Relaxed structures from a DFT study of these cases:
- a 2-atom Sn cluster on bare TiN(111), ending in Ti
- a single Sn adatom on bare TiN(111), ending in Ti
- a 3-atom Sn cluster on bare TiN(111), ending in Ti
- a 4-atom Sn cluster on bare TiN(111), ending in Ti

They can include metastable forms and reference structures, such as a clean host or a free molecule. Learned potentials proposed many of the starting structures, and made any amorphous part.

A slab (N36O12SnTi48, net moment 5.1 μB), relaxed in PBEsol with the first 48 atoms held:
97
Lattice="10.3475 0 0 -5.1737 8.9612 0 0 0 26.7" pbc="T T F"
O 1.725 0 2
O 6.898 0 2
O -0.862 1.494 2
O 4.311 1.494 2
O 1.725 2.987 2
O 6.898 2.987 2
O -0.862 4.481 2
O 4.311 4.481 2
O -3.449 5.974 2
O 1.725 5.974 2
O -0.862 7.468 2
O 4.311 7.468 2
Ti 3.449 0 2.95
Ti 8.623 0 2.95
Ti 0.862 1.494 2.95
Ti 6.036 1.494 2.95
Ti -1.725 2.987 2.95
Ti 3.449 2.987 2.95
Ti 0.862 4.481 2.95
Ti 6.036 4.481 2.95
Ti -1.725 5.974 2.95
Ti 3.449 5.974 2.95
Ti -4.312 7.468 2.95
Ti 0.862 7.468 2.95
N 0 0 4.17
N 5.174 0 4.17
N 2.587 1.494 4.17
N 7.761 1.494 4.17
N 0 2.987 4.17
N 5.174 2.987 4.17
N -2.587 4.481 4.17
N 2.587 4.481 4.17
N 0 5.974 4.17
N 5.174 5.974 4.17
N -2.587 7.468 4.17
N 2.587 7.468 4.17
Ti 1.725 0 5.389
Ti 6.898 0 5.389
Ti -0.862 1.494 5.389
Ti 4.311 1.494 5.389
Ti 1.725 2.987 5.389
Ti 6.898 2.987 5.389
Ti -0.862 4.481 5.389
Ti 4.311 4.481 5.389
Ti -3.449 5.974 5.389
Ti 1.725 5.974 5.389
Ti -0.862 7.468 5.389
Ti 4.311 7.468 5.389
N 3.444 -0.001 6.613
N 8.624 0.003 6.608
N 0.864 1.498 6.613
N 6.038 1.49 6.613
N -1.722 2.991 6.613
N 3.452 2.983 6.613
N 0.864 4.484 6.613
N 6.038 4.476 6.613
N -1.729 5.975 6.613
N 3.451 5.971 6.608
N 0.859 7.468 6.608
N 6.032 7.468 6.613
Ti 0.002 0.01 7.835
Ti 2.587 1.493 7.844
Ti 7.768 1.501 7.835
Ti 0.003 2.993 7.847
Ti 5.177 2.98 7.847
Ti -2.587 4.48 7.844
Ti 2.595 4.473 7.835
Ti -0.01 5.977 7.835
Ti 5.176 5.964 7.835
Ti -2.595 7.468 7.847
Ti 2.587 7.467 7.838
Ti -0.01 8.958 7.835
N 6.898 0 9.04
N 1.725 5.974 9.04
N 4.311 7.468 9.04
N -0.854 1.509 9.057
N 4.316 1.489 9.074
N 1.727 2.993 9.073
N 6.9 2.981 9.073
N -0.858 4.485 9.073
N 4.32 4.466 9.057
N 6.892 5.975 9.073
N -0.88 7.468 9.057
N -3.455 8.96 9.073
Ti 0.858 1.504 10.15
Ti 3.446 5.98 10.14
Ti 0.869 7.468 10.139
Ti 3.446 8.956 10.14
Ti 6.054 1.463 10.16
Ti -1.714 2.988 10.15
Ti 3.46 2.987 10.151
Ti 0.88 4.512 10.16
Ti 6.032 4.471 10.151
Ti -1.73 5.984 10.15
Ti 6 7.468 10.16
Ti -1.73 8.953 10.151
Sn 2.584 7.472 12.367

A slab (N36O12SnTi48, net moment 5 μB), relaxed in PBEsol with the first 48 atoms held:
97
Lattice="10.3475 0 0 -5.1737 8.9612 0 0 0 26.7" pbc="T T F"
O 1.725 0 2
O 6.898 0 2
O -0.862 1.494 2
O 4.311 1.494 2
O 1.725 2.987 2
O 6.898 2.987 2
O -0.862 4.481 2
O 4.311 4.481 2
O -3.449 5.974 2
O 1.725 5.974 2
O -0.862 7.468 2
O 4.311 7.468 2
Ti 3.449 0 2.95
Ti 8.623 0 2.95
Ti 0.862 1.494 2.95
Ti 6.036 1.494 2.95
Ti -1.725 2.987 2.95
Ti 3.449 2.987 2.95
Ti 0.862 4.481 2.95
Ti 6.036 4.481 2.95
Ti -1.725 5.974 2.95
Ti 3.449 5.974 2.95
Ti -4.312 7.468 2.95
Ti 0.862 7.468 2.95
N 0 0 4.17
N 5.174 0 4.17
N 2.587 1.494 4.17
N 7.761 1.494 4.17
N 0 2.987 4.17
N 5.174 2.987 4.17
N -2.587 4.481 4.17
N 2.587 4.481 4.17
N 0 5.974 4.17
N 5.174 5.974 4.17
N -2.587 7.468 4.17
N 2.587 7.468 4.17
Ti 1.725 0 5.389
Ti 6.898 0 5.389
Ti -0.862 1.494 5.389
Ti 4.311 1.494 5.389
Ti 1.725 2.987 5.389
Ti 6.898 2.987 5.389
Ti -0.862 4.481 5.389
Ti 4.311 4.481 5.389
Ti -3.449 5.974 5.389
Ti 1.725 5.974 5.389
Ti -0.862 7.468 5.389
Ti 4.311 7.468 5.389
N 3.448 0.002 6.608
N 8.623 0.003 6.613
N 0.86 1.492 6.613
N 6.039 1.498 6.61
N -1.722 2.986 6.613
N 3.451 2.988 6.613
N 0.865 4.476 6.61
N 6.034 4.482 6.613
N -1.726 5.972 6.609
N 3.449 5.972 6.614
N 0.865 7.468 6.608
N 6.03 7.468 6.61
Ti 5.18 0.011 7.831
Ti 2.587 1.494 7.842
Ti 7.759 1.496 7.847
Ti 0.003 2.987 7.847
Ti 5.177 2.987 7.847
Ti -2.587 4.481 7.842
Ti 2.585 4.478 7.847
Ti 0.006 5.963 7.831
Ti 5.172 5.977 7.847
Ti -2.6 7.468 7.831
Ti 2.587 7.468 7.842
Ti 5.172 8.958 7.847
N -0.862 7.468 8.99
N 1.716 0.001 9.066
N 6.904 0.007 9.066
N -0.862 1.494 9.071
N 4.315 1.502 9.066
N 1.722 2.991 9.069
N 6.896 2.983 9.069
N -0.859 4.473 9.066
N 4.311 4.481 9.071
N 1.73 5.967 9.066
N 6.89 5.973 9.066
N 4.316 7.468 9.069
Ti -1.712 5.995 10.123
Ti 0.838 7.468 10.123
Ti -1.712 8.941 10.122
Ti 0.866 1.499 10.152
Ti 6.028 1.48 10.158
Ti 3.443 2.987 10.152
Ti 8.617 2.988 10.152
Ti 0.855 4.494 10.158
Ti 6.04 4.476 10.152
Ti 3.452 5.98 10.152
Ti -4.296 7.468 10.158
Ti 3.452 8.956 10.152
Sn -0.861 7.473 12.383

A slab (N36O12SnTi48, net moment 7.1 μB), relaxed in r2SCAN+rVV10 with the first 48 atoms held:
97
Lattice="10.3475 0 0 -5.1737 8.9612 0 0 0 26.7" pbc="T T F"
O 1.725 0 2
O 6.898 0 2
O -0.862 1.494 2
O 4.311 1.494 2
O 1.725 2.987 2
O 6.898 2.987 2
O -0.862 4.481 2
O 4.311 4.481 2
O -3.449 5.974 2
O 1.725 5.974 2
O -0.862 7.468 2
O 4.311 7.468 2
Ti 3.449 0 2.95
Ti 8.623 0 2.95
Ti 0.862 1.494 2.95
Ti 6.036 1.494 2.95
Ti -1.725 2.987 2.95
Ti 3.449 2.987 2.95
Ti 0.862 4.481 2.95
Ti 6.036 4.481 2.95
Ti -1.725 5.974 2.95
Ti 3.449 5.974 2.95
Ti -4.312 7.468 2.95
Ti 0.862 7.468 2.95
N 0 0 4.17
N 5.174 0 4.17
N 2.587 1.494 4.17
N 7.761 1.494 4.17
N 0 2.987 4.17
N 5.174 2.987 4.17
N -2.587 4.481 4.17
N 2.587 4.481 4.17
N 0 5.974 4.17
N 5.174 5.974 4.17
N -2.587 7.468 4.17
N 2.587 7.468 4.17
Ti 1.725 0 5.389
Ti 6.898 0 5.389
Ti -0.862 1.494 5.389
Ti 4.311 1.494 5.389
Ti 1.725 2.987 5.389
Ti 6.898 2.987 5.389
Ti -0.862 4.481 5.389
Ti 4.311 4.481 5.389
Ti -3.449 5.974 5.389
Ti 1.725 5.974 5.389
Ti -0.862 7.468 5.389
Ti 4.311 7.468 5.389
N 3.446 0.001 6.629
N 8.624 0.003 6.624
N 0.864 1.496 6.629
N 6.037 1.492 6.628
N -1.724 2.99 6.629
N 3.45 2.984 6.629
N 0.863 4.482 6.628
N 6.038 4.478 6.629
N -1.728 5.974 6.629
N 3.45 5.972 6.624
N 0.86 7.468 6.624
N 6.034 7.468 6.628
Ti 0.002 0.006 7.859
Ti 2.587 1.494 7.868
Ti 7.765 1.498 7.859
Ti 0.001 2.989 7.874
Ti 5.175 2.985 7.874
Ti -2.587 4.481 7.868
Ti 2.591 4.476 7.859
Ti -0.006 5.976 7.859
Ti 5.175 5.968 7.859
Ti -2.59 7.468 7.874
Ti 2.587 7.468 7.87
Ti -0.006 8.96 7.859
N 1.721 0 9.09
N 6.895 0.005 9.071
N -0.855 1.506 9.073
N 4.313 1.491 9.09
N 1.726 2.99 9.09
N 6.9 2.984 9.09
N -0.861 4.484 9.09
N 4.318 4.469 9.074
N 1.722 5.969 9.071
N 6.895 5.974 9.09
N -0.876 7.468 9.074
N 4.317 7.468 9.071
Ti 0.853 1.5 10.214
Ti 6.048 1.474 10.224
Ti -1.715 2.983 10.213
Ti 3.459 2.992 10.214
Ti 0.874 4.501 10.223
Ti 6.027 4.475 10.213
Ti -1.725 5.985 10.213
Ti 3.447 5.979 10.194
Ti 0.867 7.468 10.194
Ti 6.013 7.468 10.223
Ti -1.725 8.95 10.213
Ti 3.447 8.957 10.193
Sn 2.586 7.472 12.445

A slab (N36O12SnTi48, net moment 6.1 μB), relaxed in RPBE with the first 48 atoms held:
97
Lattice="10.3475 0 0 -5.1737 8.9612 0 0 0 26.7" pbc="T T F"
O 1.725 0 2
O 6.898 0 2
O -0.862 1.494 2
O 4.311 1.494 2
O 1.725 2.987 2
O 6.898 2.987 2
O -0.862 4.481 2
O 4.311 4.481 2
O -3.449 5.974 2
O 1.725 5.974 2
O -0.862 7.468 2
O 4.311 7.468 2
Ti 3.449 0 2.95
Ti 8.623 0 2.95
Ti 0.862 1.494 2.95
Ti 6.036 1.494 2.95
Ti -1.725 2.987 2.95
Ti 3.449 2.987 2.95
Ti 0.862 4.481 2.95
Ti 6.036 4.481 2.95
Ti -1.725 5.974 2.95
Ti 3.449 5.974 2.95
Ti -4.312 7.468 2.95
Ti 0.862 7.468 2.95
N 0 0 4.17
N 5.174 0 4.17
N 2.587 1.494 4.17
N 7.761 1.494 4.17
N 0 2.987 4.17
N 5.174 2.987 4.17
N -2.587 4.481 4.17
N 2.587 4.481 4.17
N 0 5.974 4.17
N 5.174 5.974 4.17
N -2.587 7.468 4.17
N 2.587 7.468 4.17
Ti 1.725 0 5.389
Ti 6.898 0 5.389
Ti -0.862 1.494 5.389
Ti 4.311 1.494 5.389
Ti 1.725 2.987 5.389
Ti 6.898 2.987 5.389
Ti -0.862 4.481 5.389
Ti 4.311 4.481 5.389
Ti -3.449 5.974 5.389
Ti 1.725 5.974 5.389
Ti -0.862 7.468 5.389
Ti 4.311 7.468 5.389
N 3.445 0 6.662
N 8.624 0.003 6.657
N 0.864 1.497 6.662
N 6.037 1.491 6.662
N -1.722 2.991 6.662
N 3.451 2.984 6.662
N 0.864 4.483 6.662
N 6.038 4.477 6.662
N -1.729 5.974 6.662
N 3.451 5.972 6.658
N 0.86 7.468 6.657
N 6.033 7.468 6.662
Ti 0.002 0.009 7.913
Ti 2.587 1.494 7.925
Ti 7.768 1.5 7.913
Ti 0.002 2.991 7.928
Ti 5.176 2.984 7.928
Ti -2.587 4.481 7.925
Ti 2.594 4.475 7.914
Ti -0.009 5.978 7.914
Ti 5.175 5.965 7.914
Ti -2.591 7.468 7.928
Ti 2.587 7.468 7.922
Ti -0.009 8.958 7.914
N 6.897 0.002 9.145
N 1.723 5.972 9.146
N 4.314 7.468 9.145
N 1.721 -0.001 9.173
N -0.855 1.506 9.156
N 4.314 1.49 9.174
N 1.726 2.991 9.173
N 6.9 2.983 9.173
N -0.86 4.484 9.173
N 4.319 4.468 9.157
N 6.894 5.975 9.173
N -0.877 7.468 9.156
Ti 0.855 1.501 10.305
Ti 6.052 1.466 10.313
Ti -1.714 2.985 10.305
Ti 3.46 2.99 10.305
Ti 0.878 4.508 10.313
Ti 6.029 4.473 10.305
Ti -1.728 5.984 10.305
Ti 3.447 5.978 10.29
Ti 0.866 7.468 10.29
Ti 6.004 7.468 10.313
Ti -1.728 8.951 10.305
Ti 3.447 8.958 10.289
Sn 2.588 7.474 12.614

A slab (N36O12Sn2Ti48, net moment 4.2 μB), relaxed in PBEsol with the first 48 atoms held:
98
Lattice="10.3475 0 0 -5.1737 8.9612 0 0 0 26.7" pbc="T T F"
O 1.725 0 2
O 6.898 0 2
O -0.862 1.494 2
O 4.311 1.494 2
O 1.725 2.987 2
O 6.898 2.987 2
O -0.862 4.481 2
O 4.311 4.481 2
O -3.449 5.974 2
O 1.725 5.974 2
O -0.862 7.468 2
O 4.311 7.468 2
Ti 3.449 0 2.95
Ti 8.623 0 2.95
Ti 0.862 1.494 2.95
Ti 6.036 1.494 2.95
Ti -1.725 2.987 2.95
Ti 3.449 2.987 2.95
Ti 0.862 4.481 2.95
Ti 6.036 4.481 2.95
Ti -1.725 5.974 2.95
Ti 3.449 5.974 2.95
Ti -4.312 7.468 2.95
Ti 0.862 7.468 2.95
N 0 0 4.17
N 5.174 0 4.17
N 2.587 1.494 4.17
N 7.761 1.494 4.17
N 0 2.987 4.17
N 5.174 2.987 4.17
N -2.587 4.481 4.17
N 2.587 4.481 4.17
N 0 5.974 4.17
N 5.174 5.974 4.17
N -2.587 7.468 4.17
N 2.587 7.468 4.17
Ti 1.725 0 5.389
Ti 6.898 0 5.389
Ti -0.862 1.494 5.389
Ti 4.311 1.494 5.389
Ti 1.725 2.987 5.389
Ti 6.898 2.987 5.389
Ti -0.862 4.481 5.389
Ti 4.311 4.481 5.389
Ti -3.449 5.974 5.389
Ti 1.725 5.974 5.389
Ti -0.862 7.468 5.389
Ti 4.311 7.468 5.389
N 8.622 0.002 6.598
N 0.867 1.5 6.609
N 6.028 1.492 6.611
N -1.719 2.993 6.611
N 3.452 2.989 6.617
N 0.869 4.489 6.611
N 6.039 4.476 6.616
N -1.727 5.973 6.616
N 3.455 5.968 6.609
N 0.855 7.467 6.608
N 6.039 7.46 6.609
N -1.735 8.96 6.611
Ti 0.011 -0.001 7.819
Ti 2.59 1.498 7.846
Ti 7.749 1.513 7.815
Ti 0.011 3.002 7.839
Ti -0.006 5.974 7.846
Ti 5.178 5.967 7.847
Ti 2.582 7.458 7.819
Ti -0.018 8.96 7.839
Ti 5.176 2.979 7.853
Ti -2.581 4.475 7.853
Ti 2.598 4.482 7.85
Ti -2.595 7.459 7.851
N -0.846 1.514 9.002
N 4.319 7.454 9.042
N 1.699 8.958 9.002
N 4.317 1.488 9.084
N 1.737 3.008 9.07
N 6.904 2.978 9.085
N -0.861 4.473 9.084
N 4.314 4.479 9.08
N 1.728 5.969 9.065
N 6.899 5.971 9.08
N -0.886 7.467 9.07
N -3.447 8.955 9.066
Ti 8.618 0.009 10.033
Ti 0.854 1.496 10.137
Ti 0.864 7.476 10.137
Ti 6.057 1.447 10.166
Ti -1.695 2.945 10.167
Ti 3.458 2.99 10.156
Ti 0.872 4.489 10.162
Ti 6.039 4.475 10.153
Ti -1.731 5.967 10.156
Ti 3.441 6.005 10.168
Ti 6.012 7.49 10.169
Ti -1.737 8.957 10.162
Sn 9.968 0.608 12.425
Sn 2.252 8.1 12.426

A slab (N36O12Sn2Ti48, net moment 6.7 μB), relaxed in r2SCAN+rVV10 with the first 48 atoms held:
98
Lattice="10.3475 0 0 -5.1737 8.9612 0 0 0 26.7" pbc="T T F"
O 1.725 0 2
O 6.898 0 2
O -0.862 1.494 2
O 4.311 1.494 2
O 1.725 2.987 2
O 6.898 2.987 2
O -0.862 4.481 2
O 4.311 4.481 2
O -3.449 5.974 2
O 1.725 5.974 2
O -0.862 7.468 2
O 4.311 7.468 2
Ti 3.449 0 2.95
Ti 8.623 0 2.95
Ti 0.862 1.494 2.95
Ti 6.036 1.494 2.95
Ti -1.725 2.987 2.95
Ti 3.449 2.987 2.95
Ti 0.862 4.481 2.95
Ti 6.036 4.481 2.95
Ti -1.725 5.974 2.95
Ti 3.449 5.974 2.95
Ti -4.312 7.468 2.95
Ti 0.862 7.468 2.95
N 0 0 4.17
N 5.174 0 4.17
N 2.587 1.494 4.17
N 7.761 1.494 4.17
N 0 2.987 4.17
N 5.174 2.987 4.17
N -2.587 4.481 4.17
N 2.587 4.481 4.17
N 0 5.974 4.17
N 5.174 5.974 4.17
N -2.587 7.468 4.17
N 2.587 7.468 4.17
Ti 1.725 0 5.389
Ti 6.898 0 5.389
Ti -0.862 1.494 5.389
Ti 4.311 1.494 5.389
Ti 1.725 2.987 5.389
Ti 6.898 2.987 5.389
Ti -0.862 4.481 5.389
Ti 4.311 4.481 5.389
Ti -3.449 5.974 5.389
Ti 1.725 5.974 5.389
Ti -0.862 7.468 5.389
Ti 4.311 7.468 5.389
N 8.622 0.001 6.615
N 0.866 1.498 6.625
N 6.029 1.494 6.627
N -1.721 2.993 6.627
N 3.45 2.988 6.634
N 0.868 4.487 6.628
N 6.038 4.477 6.634
N -1.725 5.974 6.633
N 3.454 5.97 6.626
N 0.857 7.467 6.625
N 6.038 7.461 6.626
N -1.733 8.96 6.628
Ti 7.75 1.511 7.838
Ti 2.583 7.459 7.847
Ti -5.164 8.96 7.847
Ti 5.162 0 7.863
Ti 2.588 1.497 7.872
Ti 0.006 2.997 7.863
Ti 5.173 2.985 7.879
Ti -2.584 4.48 7.878
Ti 2.595 4.483 7.878
Ti -0.003 5.975 7.872
Ti 5.175 5.972 7.873
Ti -2.593 7.461 7.877
N 6.873 0 9.033
N -0.85 1.515 9.033
N 4.32 1.491 9.098
N 1.734 3.006 9.088
N 6.902 2.98 9.093
N -0.864 4.472 9.097
N 4.314 4.479 9.101
N 1.725 5.969 9.089
N 6.898 5.971 9.101
N -0.883 7.469 9.088
N 4.318 7.456 9.074
N -3.444 8.958 9.088
Ti 8.617 0.011 10.091
Ti 0.853 1.494 10.199
Ti 6.057 1.455 10.229
Ti -1.702 2.95 10.228
Ti 3.456 2.984 10.223
Ti 0.865 4.484 10.222
Ti 6.043 4.47 10.225
Ti -1.726 5.967 10.223
Ti 3.44 5.999 10.224
Ti 0.867 7.476 10.199
Ti 6.019 7.488 10.224
Ti -1.729 8.96 10.222
Sn 9.961 0.622 12.5
Sn 2.241 8.116 12.5

A slab (N36O12Sn2Ti48, net moment 5.6 μB), relaxed in RPBE with the first 48 atoms held:
98
Lattice="10.3475 0 0 -5.1737 8.9612 0 0 0 26.7" pbc="T T F"
O 1.725 0 2
O 6.898 0 2
O -0.862 1.494 2
O 4.311 1.494 2
O 1.725 2.987 2
O 6.898 2.987 2
O -0.862 4.481 2
O 4.311 4.481 2
O -3.449 5.974 2
O 1.725 5.974 2
O -0.862 7.468 2
O 4.311 7.468 2
Ti 3.449 0 2.95
Ti 8.623 0 2.95
Ti 0.862 1.494 2.95
Ti 6.036 1.494 2.95
Ti -1.725 2.987 2.95
Ti 3.449 2.987 2.95
Ti 0.862 4.481 2.95
Ti 6.036 4.481 2.95
Ti -1.725 5.974 2.95
Ti 3.449 5.974 2.95
Ti -4.312 7.468 2.95
Ti 0.862 7.468 2.95
N 0 0 4.17
N 5.174 0 4.17
N 2.587 1.494 4.17
N 7.761 1.494 4.17
N 0 2.987 4.17
N 5.174 2.987 4.17
N -2.587 4.481 4.17
N 2.587 4.481 4.17
N 0 5.974 4.17
N 5.174 5.974 4.17
N -2.587 7.468 4.17
N 2.587 7.468 4.17
Ti 1.725 0 5.389
Ti 6.898 0 5.389
Ti -0.862 1.494 5.389
Ti 4.311 1.494 5.389
Ti 1.725 2.987 5.389
Ti 6.898 2.987 5.389
Ti -0.862 4.481 5.389
Ti 4.311 4.481 5.389
Ti -3.449 5.974 5.389
Ti 1.725 5.974 5.389
Ti -0.862 7.468 5.389
Ti 4.311 7.468 5.389
N 8.622 0.001 6.651
N 0.865 1.498 6.658
N 6.03 1.493 6.66
N -1.721 2.992 6.66
N 3.45 2.989 6.665
N 0.868 4.487 6.66
N 6.038 4.477 6.665
N -1.726 5.974 6.665
N 3.454 5.971 6.659
N 0.858 7.467 6.658
N 6.037 7.462 6.659
N -1.733 8.96 6.66
Ti 5.16 -0.001 7.918
Ti 2.589 1.497 7.924
Ti 7.752 1.508 7.897
Ti 0.007 2.999 7.918
Ti 5.175 2.985 7.932
Ti -2.586 4.479 7.933
Ti 2.593 4.482 7.93
Ti -0.004 5.974 7.924
Ti 5.175 5.972 7.924
Ti -2.591 7.463 7.929
Ti 2.586 7.462 7.905
Ti -5.168 8.959 7.905
N -0.851 1.511 9.116
N 1.704 8.96 9.116
N 4.317 1.49 9.178
N 1.735 3.006 9.168
N 6.902 2.981 9.177
N -0.862 4.474 9.178
N 4.313 4.479 9.177
N -3.449 5.973 9.177
N 1.728 5.968 9.167
N -0.884 7.468 9.168
N 4.318 7.457 9.156
N -3.445 8.955 9.167
Ti 8.617 0.011 10.211
Ti 0.857 1.496 10.287
Ti 6.053 1.457 10.317
Ti -1.702 2.954 10.317
Ti 3.458 2.987 10.309
Ti 0.868 4.488 10.314
Ti 6.04 4.474 10.312
Ti -1.73 5.967 10.309
Ti 3.444 5.996 10.319
Ti 0.863 7.474 10.287
Ti 6.02 7.484 10.32
Ti -1.734 8.96 10.313
Sn -0.372 0.678 12.678
Sn 2.187 8.13 12.677

A slab (N36O12Sn3Ti48, net moment 2.7 μB), relaxed in PBEsol with the first 48 atoms held:
99
Lattice="10.3475 0 0 -5.1737 8.9612 0 0 0 26.7" pbc="T T F"
O 1.725 0 2
O 6.898 0 2
O -0.862 1.494 2
O 4.311 1.494 2
O 1.725 2.987 2
O 6.898 2.987 2
O -0.862 4.481 2
O 4.311 4.481 2
O -3.449 5.974 2
O 1.725 5.974 2
O -0.862 7.468 2
O 4.311 7.468 2
Ti 3.449 0 2.95
Ti 8.623 0 2.95
Ti 0.862 1.494 2.95
Ti 6.036 1.494 2.95
Ti -1.725 2.987 2.95
Ti 3.449 2.987 2.95
Ti 0.862 4.481 2.95
Ti 6.036 4.481 2.95
Ti -1.725 5.974 2.95
Ti 3.449 5.974 2.95
Ti -4.312 7.468 2.95
Ti 0.862 7.468 2.95
N 0 0 4.17
N 5.174 0 4.17
N 2.587 1.494 4.17
N 7.761 1.494 4.17
N 0 2.987 4.17
N 5.174 2.987 4.17
N -2.587 4.481 4.17
N 2.587 4.481 4.17
N 0 5.974 4.17
N 5.174 5.974 4.17
N -2.587 7.468 4.17
N 2.587 7.468 4.17
Ti 1.725 0 5.389
Ti 6.898 0 5.389
Ti -0.862 1.494 5.389
Ti 4.311 1.494 5.389
Ti 1.725 2.987 5.389
Ti 6.898 2.987 5.389
Ti -0.862 4.481 5.389
Ti 4.311 4.481 5.389
Ti -3.449 5.974 5.389
Ti 1.725 5.974 5.389
Ti -0.862 7.468 5.389
Ti 4.311 7.468 5.389
N 8.628 0.009 6.61
N 0.867 1.496 6.612
N 6.041 1.492 6.612
N -1.725 2.993 6.612
N 3.454 2.979 6.611
N 0.862 4.48 6.605
N 6.032 4.478 6.612
N -1.734 5.974 6.61
N 3.449 5.974 6.605
N 0.862 7.468 6.605
N 6.032 7.471 6.611
N -1.725 8.956 6.612
Ti 0.006 0.012 7.845
Ti 5.173 0.002 7.836
Ti 2.595 1.482 7.845
Ti 7.768 1.505 7.845
Ti -0.001 2.985 7.836
Ti 5.18 2.975 7.846
Ti 2.591 4.474 7.825
Ti 7.747 4.482 7.845
Ti -0.008 5.974 7.824
Ti 5.176 5.974 7.836
Ti -2.601 7.467 7.845
Ti 2.591 7.475 7.824
N 6.908 0.016 9.046
N 1.734 2.972 9.046
N -0.88 4.481 9.046
N 4.32 4.465 9.046
N 1.725 5.974 9.032
N -0.88 7.468 9.045
N 4.32 7.484 9.046
N 1.725 0 9.084
N -0.85 1.516 9.083
N 4.324 1.472 9.083
N 6.899 2.987 9.084
N 6.873 5.975 9.082
Ti 3.446 2.993 10.146
Ti 0.865 4.485 10.123
Ti -1.718 5.975 10.145
Ti 3.446 5.975 10.122
Ti 0.865 7.465 10.121
Ti 3.446 8.957 10.146
Ti 0.882 1.511 10.161
Ti 6.056 1.478 10.162
Ti -1.72 3.013 10.162
Ti 6.012 4.473 10.161
Ti 6.012 7.477 10.162
Ti -1.719 8.937 10.161
Sn 2.621 4.429 12.442
Sn -0.07 5.983 12.443
Sn 2.618 7.531 12.443

A slab (N36O12Sn3Ti48, net moment 4.5 μB), relaxed in PBEsol with the first 48 atoms held:
99
Lattice="10.3475 0 0 -5.1737 8.9612 0 0 0 26.7" pbc="T T F"
O 1.725 0 2
O 6.898 0 2
O -0.862 1.494 2
O 4.311 1.494 2
O 1.725 2.987 2
O 6.898 2.987 2
O -0.862 4.481 2
O 4.311 4.481 2
O -3.449 5.974 2
O 1.725 5.974 2
O -0.862 7.468 2
O 4.311 7.468 2
Ti 3.449 0 2.95
Ti 8.623 0 2.95
Ti 0.862 1.494 2.95
Ti 6.036 1.494 2.95
Ti -1.725 2.987 2.95
Ti 3.449 2.987 2.95
Ti 0.862 4.481 2.95
Ti 6.036 4.481 2.95
Ti -1.725 5.974 2.95
Ti 3.449 5.974 2.95
Ti -4.312 7.468 2.95
Ti 0.862 7.468 2.95
N 0 0 4.17
N 5.174 0 4.17
N 2.587 1.494 4.17
N 7.761 1.494 4.17
N 0 2.987 4.17
N 5.174 2.987 4.17
N -2.587 4.481 4.17
N 2.587 4.481 4.17
N 0 5.974 4.17
N 5.174 5.974 4.17
N -2.587 7.468 4.17
N 2.587 7.468 4.17
Ti 1.725 0 5.389
Ti 6.898 0 5.389
Ti -0.862 1.494 5.389
Ti 4.311 1.494 5.389
Ti 1.725 2.987 5.389
Ti 6.898 2.987 5.389
Ti -0.862 4.481 5.389
Ti 4.311 4.481 5.389
Ti -3.449 5.974 5.389
Ti 1.725 5.974 5.389
Ti -0.862 7.468 5.389
Ti 4.311 7.468 5.389
N 3.446 0.003 6.613
N 8.626 0 6.609
N 0.861 1.496 6.612
N 6.035 1.496 6.609
N -1.722 2.992 6.611
N 3.445 2.99 6.612
N 0.865 4.487 6.612
N 6.039 4.481 6.612
N -1.721 5.98 6.613
N 3.453 5.973 6.613
N -4.307 7.465 6.612
N 0.865 7.472 6.612
Ti 5.168 0.001 7.834
Ti 2.582 1.495 7.845
Ti 7.762 1.495 7.83
Ti 0.003 2.995 7.835
Ti 5.167 2.989 7.833
Ti -2.582 4.487 7.836
Ti 2.588 4.482 7.845
Ti 0.004 5.981 7.845
Ti 5.177 5.971 7.846
Ti -2.586 7.469 7.845
Ti 2.591 7.463 7.834
Ti -5.168 8.957 7.833
N -0.861 1.498 9.049
N 6.902 2.991 9.049
N 1.722 0.005 9.069
N 6.901 0.005 9.051
N 4.289 1.497 9.053
N 1.72 2.989 9.069
N -0.85 4.503 9.054
N 4.317 4.481 9.069
N -3.446 5.971 9.069
N 1.728 5.983 9.069
N -0.856 7.475 9.069
N 4.326 7.45 9.053
Ti 3.444 0.011 10.146
Ti 6.021 1.5 10.117
Ti -1.714 3.006 10.124
Ti 3.443 2.99 10.147
Ti 0.865 4.496 10.147
Ti -1.713 5.984 10.147
Ti 3.461 5.975 10.147
Ti -4.306 7.464 10.147
Ti 3.462 8.951 10.117
Ti 0.842 1.498 10.16
Ti 6.05 4.465 10.16
Ti 0.877 7.492 10.162
Sn 7.728 1.445 12.308
Sn 7.995 1.786 14.948
Sn 8.073 1.6 17.564
